Relaxed structures from a DFT study of Hf(NEtMe)4 adsorbed on bare W(110)

They can include metastable forms and reference structures, such as a clean host or a free molecule. Learned potentials proposed many of the starting structures, and made any amorphous part.

A slab (C12H32HfN4W84), relaxed in r2SCAN+rVV10 with the first 42 atoms held:
133
Lattice="12.9382 0 0 -5.9863 11.47 0 0 0 31" pbc="T T F"
W 3.862 0.273 5
W 11.586 0.819 5
W 6.373 1.365 5
W 1.159 1.912 5
W 8.883 2.458 5
W 3.669 3.004 5
W -1.545 3.55 5
W 6.179 4.096 5
W 0.966 4.643 5
W 8.69 5.189 5
W 3.476 5.735 5
W -1.738 6.281 5
W 5.986 6.827 5
W 0.772 7.374 5
W 8.497 7.92 5
W 3.283 8.466 5
W -1.931 9.012 5
W 5.793 9.558 5
W 0.579 10.104 5
W -4.635 10.651 5
W 3.09 11.197 5
W 0 0 7.235
W 7.724 0.546 7.235
W 2.51 1.092 7.235
W 10.235 1.639 7.235
W 5.021 2.185 7.235
W -0.193 2.731 7.235
W 7.531 3.277 7.235
W 2.317 3.823 7.235
W 10.042 4.37 7.235
W 4.828 4.916 7.235
W -0.386 5.462 7.235
W 7.338 6.008 7.235
W 2.124 6.554 7.235
W -3.09 7.101 7.235
W 4.635 7.647 7.235
W -0.579 8.193 7.235
W 7.145 8.739 7.235
W 1.931 9.285 7.235
W -3.283 9.832 7.235
W 4.441 10.378 7.235
W -0.772 10.924 7.235
W 3.863 0.272 9.465
W 11.582 0.82 9.469
W 6.388 1.382 9.485
W 1.157 1.909 9.46
W 8.895 2.477 9.494
W 3.67 3.002 9.466
W -1.557 3.537 9.485
W 6.182 4.097 9.473
W 0.968 4.646 9.463
W 8.679 5.171 9.485
W 3.477 5.738 9.468
W -1.746 6.27 9.481
W 5.987 6.825 9.467
W 0.771 7.371 9.472
W 8.5 7.922 9.47
W 3.281 8.468 9.464
W -1.93 9.013 9.47
W 5.793 9.557 9.47
W 0.58 10.105 9.46
W -4.634 10.651 9.473
W 3.095 11.216 9.483
W 7.728 0.553 11.609
W 2.515 1.083 11.635
W 4.995 2.167 11.607
W -0.165 2.708 11.581
W 2.318 3.818 11.607
W 4.813 4.92 11.626
W -0.353 5.488 11.635
W 7.317 6.03 11.599
W 2.133 6.567 11.637
W -3.096 7.141 11.626
W 4.625 7.642 11.63
W -0.573 8.215 11.631
W 7.141 8.743 11.631
W 1.925 9.279 11.625
W -3.276 9.848 11.644
W 4.447 10.348 11.617
W -0.777 10.918 11.63
W -5.971 11.455 11.616
W 10.272 1.617 11.799
W 7.498 3.302 11.821
W 10.033 4.373 11.76
H -0.662 5.889 13.685
H -0.558 4.08 13.778
H 4.629 4.367 13.835
H -2.674 6.993 13.891
N -2.481 4.87 14.013
N 10.415 1.24 14.121
N 7.156 3.238 14.076
H 7.045 5.335 14.146
H 4.397 10.579 14.08
H 12.369 0.458 14.156
H 5.391 2.026 14.197
H -0.656 2.202 14.23
C -1.032 4.958 14.228
Hf 9.301 3.066 14.337
H 8.772 6.117 14.347
H 2.808 11.342 14.258
H 6.897 1.155 14.393
C -3.088 6.123 14.466
C 3.855 11.43 14.55
C 11.811 1.293 14.62
C 6.405 2.102 14.629
C 6.643 4.485 14.711
C 5.137 4.641 14.782
H 4.879 5.675 15.01
H 4.68 3.99 15.53
H 0.619 5.144 15.545
H -2.853 6.351 15.512
C -0.469 5.111 15.634
H 3.939 11.282 15.632
H 6.292 2.196 15.716
H 7.05 4.542 15.73
C 12.014 1.241 16.131
H -0.787 6.032 16.123
H 8.463 1.367 16.236
H 0.136 1.401 16.337
H -0.738 4.259 16.26
N 9.285 3.313 16.405
H 11.742 0.275 16.557
H 11.44 2.022 16.632
C 8.716 2.113 16.999
H 10.296 5.027 16.999
C 9.664 4.258 17.439
H 7.939 5.577 17.46
H 7.787 2.302 17.554
H 9.422 1.625 17.689
H 10.285 3.745 18.195
C 8.5 4.946 18.153
H 7.808 4.23 18.598
H 8.876 5.582 18.957

A slab (C12H32HfN4W84), relaxed in r2SCAN+rVV10 with the first 42 atoms held:
133
Lattice="12.9382 0 0 -5.9863 11.47 0 0 0 31" pbc="T T F"
W 3.862 0.273 5
W 11.586 0.819 5
W 6.373 1.365 5
W 1.159 1.912 5
W 8.883 2.458 5
W 3.669 3.004 5
W -1.545 3.55 5
W 6.179 4.096 5
W 0.966 4.643 5
W 8.69 5.189 5
W 3.476 5.735 5
W -1.738 6.281 5
W 5.986 6.827 5
W 0.772 7.374 5
W 8.497 7.92 5
W 3.283 8.466 5
W -1.931 9.012 5
W 5.793 9.558 5
W 0.579 10.104 5
W -4.635 10.651 5
W 3.09 11.197 5
W 0 0 7.235
W 7.724 0.546 7.235
W 2.51 1.092 7.235
W 10.235 1.639 7.235
W 5.021 2.185 7.235
W -0.193 2.731 7.235
W 7.531 3.277 7.235
W 2.317 3.823 7.235
W 10.042 4.37 7.235
W 4.828 4.916 7.235
W -0.386 5.462 7.235
W 7.338 6.008 7.235
W 2.124 6.554 7.235
W -3.09 7.101 7.235
W 4.635 7.647 7.235
W -0.579 8.193 7.235
W 7.145 8.739 7.235
W 1.931 9.285 7.235
W -3.283 9.832 7.235
W 4.441 10.378 7.235
W -0.772 10.924 7.235
W 3.859 0.271 9.462
W 11.595 0.832 9.48
W 6.371 1.362 9.468
W 1.166 1.93 9.487
W 8.882 2.455 9.466
W 3.664 3.006 9.47
W -1.534 3.566 9.488
W 6.18 4.099 9.471
W 0.95 4.628 9.501
W 8.692 5.191 9.465
W 3.465 5.719 9.484
W -1.738 6.277 9.469
W 5.987 6.829 9.47
W 0.769 7.357 9.478
W 8.495 7.92 9.472
W 3.284 8.465 9.459
W -1.931 9.013 9.466
W 5.793 9.559 9.469
W 0.58 10.104 9.464
W -4.64 10.651 9.472
W 3.089 11.197 9.469
W 7.713 0.536 11.642
W 2.523 1.062 11.603
W 10.201 1.617 11.618
W 5.045 2.166 11.598
W 7.526 3.276 11.614
W 10.029 4.383 11.609
W 4.863 4.923 11.627
W 7.343 6.019 11.636
W 2.132 6.56 11.617
W -3.101 7.113 11.617
W 4.648 7.658 11.625
W -0.595 8.229 11.596
W 7.142 8.724 11.647
W 1.928 9.303 11.624
W -3.282 9.826 11.629
W 4.427 10.356 11.63
W -0.766 10.921 11.635
W 6.946 11.436 11.628
W -0.211 2.745 11.782
W 2.35 3.791 11.774
W -0.396 5.49 11.795
H 1.575 7.193 13.63
H 10.317 1.541 13.719
H 12.473 0.143 13.941
H 2.723 1.605 13.938
H 10.308 4.206 13.851
N -0.616 2.274 14.046
H 4.337 2.285 14.036
H 4.796 4.415 13.997
N -0.176 6.024 14.029
N 2.791 3.714 14.062
H 3.582 5.695 14.201
H 1.06 0.988 14.309
Hf 0.64 4.042 14.323
H -2.261 6.103 14.288
C 10.903 2.196 14.431
C 3.313 2.383 14.448
C -0.01 1.012 14.48
C 3.826 4.674 14.482
C 1.064 6.675 14.488
H -1.456 7.618 14.621
C 10.183 3.494 14.683
C -1.369 6.534 14.734
H 9.115 3.319 14.808
H 1.797 5.916 14.831
H 0.449 8.612 15.219
H 10.819 1.582 15.339
H -0.203 0.821 15.545
H 10.571 4.003 15.569
H 4.02 4.633 15.561
C 0.989 7.733 15.575
H -1.347 6.28 15.801
H 2.009 8.047 15.811
C 3.355 2.05 15.932
H 3.72 1.027 16.046
H 2.362 2.123 16.375
N 0.506 3.888 16.417
H 4.031 2.706 16.481
H 0.521 7.365 16.488
H 2.104 5.269 16.632
H -1.174 2.686 16.671
C 1.444 4.643 17.236
C -0.436 3.196 17.286
H 0.718 1.396 17.697
H 2.101 3.996 17.833
H -0.993 3.935 17.888
H 0.919 5.308 17.94
C 0.167 2.165 18.242
H -0.632 1.673 18.8
H 0.843 2.616 18.968

The free adsorbate (C12H32HfN4), relaxed in r2SCAN+rVV10:
49
C12H32HfN4
Hf -0.138 -0.046 -0.088
C -0.509 1.474 3.73
C 0.555 0.857 2.824
N 0.06 -0.187 1.945
C -0.306 -1.4 2.648
H -1.324 1.887 3.131
H -0.933 0.736 4.412
H -0.083 2.277 4.335
H 1.373 0.461 3.449
H 0.998 1.648 2.208
H -0.55 -2.194 1.935
H 0.521 -1.77 3.275
H -1.18 -1.275 3.303
C 3.24 2.27 -1.024
C 1.98 1.726 -1.692
N 0.85 1.58 -0.797
C 0.285 2.837 -0.343
H 3.54 1.625 -0.195
H 3.085 3.276 -0.63
H 4.064 2.319 -1.738
H 1.706 2.383 -2.534
H 2.199 0.745 -2.125
H 0.965 3.417 0.295
H -0.622 2.655 0.251
H -0.011 3.479 -1.187
C 2.368 -3.087 0.264
C 2.021 -1.904 -0.636
N 0.602 -1.743 -0.917
C 0.03 -2.805 -1.711
H 2.091 -4.034 -0.2
H 1.844 -3.004 1.217
H 3.442 -3.117 0.462
H 2.387 -0.984 -0.15
H 2.585 -1.982 -1.58
H -1.004 -2.561 -1.96
H 0.024 -3.773 -1.193
H 0.581 -2.944 -2.653
C -3.226 0.077 -2.821
C -2.603 0.886 -1.686
N -2.11 0.081 -0.58
C -3.168 -0.524 0.204
H -3.554 0.737 -3.627
H -4.095 -0.487 -2.482
H -2.499 -0.628 -3.228
H -3.342 1.616 -1.315
H -1.766 1.469 -2.089
H -3.743 -1.271 -0.358
H -3.88 0.232 0.57
H -2.752 -1.029 1.08

A slab (C12H32HfN4W84), relaxed in rev-vdW-DF2 with the first 42 atoms held:
133
Lattice="12.9809 0 0 -6.0061 11.5079 0 0 0 31.1023" pbc="T T F"
W 3.875 0.274 5.016
W 11.624 0.822 5.016
W 6.394 1.369 5.016
W 1.163 1.918 5.016
W 8.912 2.466 5.016
W 3.681 3.014 5.016
W -1.55 3.562 5.016
W 6.199 4.109 5.016
W 0.969 4.658 5.016
W 8.719 5.206 5.016
W 3.487 5.754 5.016
W -1.744 6.302 5.016
W 6.006 6.849 5.016
W 0.774 7.398 5.016
W 8.525 7.946 5.016
W 3.294 8.494 5.016
W -1.937 9.042 5.016
W 5.812 9.589 5.016
W 0.581 10.137 5.016
W -4.65 10.686 5.016
W 3.1 11.234 5.016
W 0 0 7.259
W 7.75 0.548 7.259
W 2.518 1.096 7.259
W 10.269 1.644 7.259
W 5.038 2.192 7.259
W -0.194 2.74 7.259
W 7.556 3.288 7.259
W 2.325 3.836 7.259
W 10.075 4.384 7.259
W 4.844 4.932 7.259
W -0.387 5.48 7.259
W 7.362 6.028 7.259
W 2.131 6.576 7.259
W -3.1 7.124 7.259
W 4.65 7.672 7.259
W -0.581 8.22 7.259
W 7.169 8.768 7.259
W 1.937 9.316 7.259
W -3.294 9.864 7.259
W 4.456 10.412 7.259
W -0.775 10.96 7.259
W 3.878 0.273 9.494
W 11.62 0.823 9.499
W 6.41 1.387 9.514
W 1.161 1.916 9.49
W 8.924 2.487 9.526
W 3.681 3.013 9.495
W -1.564 3.548 9.517
W 6.203 4.11 9.502
W 0.97 4.662 9.492
W 8.708 5.186 9.518
W 3.488 5.757 9.498
W -1.753 6.289 9.51
W 6.007 6.848 9.496
W 0.774 7.397 9.501
W 8.528 7.947 9.498
W 3.291 8.497 9.493
W -1.936 9.043 9.5
W 5.813 9.589 9.498
W 0.582 10.14 9.491
W -4.649 10.686 9.501
W 3.106 11.254 9.512
W 7.754 0.557 11.646
W 5.008 2.178 11.639
W -0.163 2.717 11.618
W 2.326 3.832 11.645
W 7.337 6.048 11.635
W 4.465 10.381 11.648
W 2.52 1.088 11.671
W 4.826 4.936 11.658
W -0.354 5.506 11.661
W 2.143 6.589 11.675
W -3.106 7.165 11.656
W 4.643 7.665 11.665
W -0.573 8.244 11.665
W 7.165 8.77 11.665
W 1.932 9.31 11.66
W -3.288 9.881 11.68
W -0.78 10.956 11.666
W -5.988 11.491 11.652
W 10.309 1.624 11.838
W 10.065 4.383 11.804
W 7.523 3.314 11.865
H -0.65 5.862 13.728
H -0.584 4.047 13.903
H 4.626 4.429 13.936
H -2.671 7.018 13.915
N 7.179 3.238 14.118
N -2.505 4.885 14.072
H 4.409 10.596 14.078
H 12.406 0.404 14.186
N 10.46 1.229 14.154
H -0.625 2.162 14.225
H 7.048 5.343 14.172
H 5.425 1.997 14.263
C -1.052 4.956 14.309
H 8.785 6.155 14.347
H 2.816 11.372 14.289
H 6.956 1.141 14.429
Hf 9.331 3.062 14.386
C -3.112 6.153 14.496
C 11.866 1.266 14.644
C 3.874 11.45 14.572
C 6.452 2.087 14.684
C 6.672 4.489 14.763
C 5.165 4.635 14.891
H 4.919 5.663 15.19
H 4.728 3.939 15.622
H -2.902 6.399 15.552
C -0.512 5.173 15.723
H 0.586 5.201 15.654
H 3.975 11.279 15.658
H 6.36 2.175 15.782
H 7.119 4.558 15.774
C 12.083 1.241 16.157
H -0.838 6.124 16.167
H 8.547 1.245 16.371
H 0.179 1.366 16.351
H -0.794 4.347 16.389
N 9.275 3.242 16.477
H 11.778 0.289 16.613
H 11.54 2.059 16.652
H 10.155 5.062 16.993
C 8.767 2.03 17.112
C 9.639 4.23 17.485
H 7.829 2.193 17.675
H 7.762 5.337 17.663
H 9.507 1.601 17.822
H 10.375 3.781 18.192
C 8.479 4.806 18.307
H 7.932 4.032 18.863
H 8.867 5.526 19.043

A slab (C12H32HfN4W84), relaxed in vdW-DF2 with the first 42 atoms held:
133
Lattice="13.2824 0 0 -6.1456 11.7751 0 0 0 31.8246" pbc="T T F"
W 3.965 0.28 5.133
W 11.894 0.841 5.133
W 6.543 1.401 5.133
W 1.19 1.963 5.133
W 9.119 2.523 5.133
W 3.767 3.084 5.133
W -1.586 3.644 5.133
W 6.343 4.205 5.133
W 0.992 4.766 5.133
W 8.921 5.327 5.133
W 3.568 5.888 5.133
W -1.784 6.448 5.133
W 6.145 7.009 5.133
W 0.792 7.57 5.133
W 8.723 8.131 5.133
W 3.37 8.691 5.133
W -1.982 9.252 5.133
W 5.947 9.812 5.133
W 0.594 10.373 5.133
W -4.758 10.934 5.133
W 3.172 11.495 5.133
W 0 0 7.427
W 7.929 0.56 7.427
W 2.577 1.121 7.427
W 10.507 1.683 7.427
W 5.155 2.243 7.427
W -0.198 2.804 7.427
W 7.731 3.364 7.427
W 2.379 3.925 7.427
W 10.309 4.486 7.427
W 4.956 5.047 7.427
W -0.396 5.607 7.427
W 7.533 6.168 7.427
W 2.181 6.728 7.427
W -3.172 7.29 7.427
W 4.758 7.85 7.427
W -0.594 8.411 7.427
W 7.335 8.972 7.427
W 1.982 9.532 7.427
W -3.37 10.094 7.427
W 4.559 10.654 7.427
W -0.792 11.215 7.427
W 3.968 0.278 9.719
W 11.892 0.842 9.726
W 6.561 1.426 9.743
W 1.189 1.961 9.714
W 9.125 2.533 9.744
W 3.765 3.083 9.718
W -1.604 3.624 9.744
W 6.346 4.206 9.73
W 0.987 4.769 9.719
W 8.908 5.3 9.746
W 3.566 5.89 9.723
W -1.788 6.442 9.723
W 6.146 7.009 9.718
W 0.792 7.572 9.726
W 8.727 8.128 9.721
W 3.366 8.694 9.717
W -1.98 9.253 9.726
W 5.948 9.812 9.719
W 0.596 10.376 9.717
W -4.755 10.932 9.725
W 3.183 11.521 9.741
W 7.93 0.566 11.919
W 2.576 1.113 11.937
W 5.126 2.242 11.911
W -0.178 2.795 11.904
W 2.374 3.931 11.928
W 4.937 5.055 11.928
W -0.387 5.616 11.929
W 7.52 6.184 11.918
W -3.176 7.3 11.925
W 4.752 7.845 11.934
W -0.593 8.42 11.946
W 7.343 8.971 11.939
W 1.977 9.528 11.939
W 4.577 10.629 11.911
W -0.796 11.21 11.942
W -6.125 11.758 11.925
W 10.289 4.46 11.985
W 2.182 6.74 11.951
W -3.362 10.097 11.956
W 10.539 1.668 12.174
W 7.698 3.39 12.196
N 7.442 3.424 14.547
H 4.868 4.72 14.473
H -0.699 5.745 14.493
N 10.746 1.388 14.58
H -0.558 2.159 14.555
H 7.316 5.543 14.588
H 4.418 11.026 14.609
H 12.634 0.419 14.681
H 5.649 2.233 14.697
H 9.039 0.107 14.813
H 7.141 1.329 14.872
H -2.658 7.106 14.894
Hf 9.631 3.261 14.987
H -0.662 4.068 15.01
C 10.096 0.131 15.076
C 12.184 1.351 15.052
C 6.663 2.278 15.118
C 6.952 4.71 15.196
N -2.531 5.006 15.244
C -1.052 5.048 15.282
H 9.097 6.341 15.332
C 5.438 4.876 15.397
C -3.116 6.333 15.529
H 5.239 5.897 15.733
H 5.038 4.186 16.142
H 10.198 0.024 16.157
H 6.576 2.368 16.205
H 7.422 4.79 16.186
H 0.69 5.484 16.472
C 12.436 1.45 16.573
C -0.395 5.49 16.608
H -2.964 6.629 16.575
H 0.235 1.437 16.736
H 8.368 1.027 16.933
H -0.686 6.502 16.895
H 12.035 2.372 16.998
H 12.009 0.61 17.123
N 9.314 2.937 17.073
H -0.64 4.81 17.426
C 8.704 1.736 17.685
H 10.434 4.597 17.72
C 9.782 3.843 18.153
H 9.429 1.219 18.333
H 7.832 1.979 18.306
H 8.077 5.211 18.275
H 10.393 3.266 18.869
C 8.662 4.568 18.938
H 7.978 3.87 19.425
H 9.103 5.197 19.716
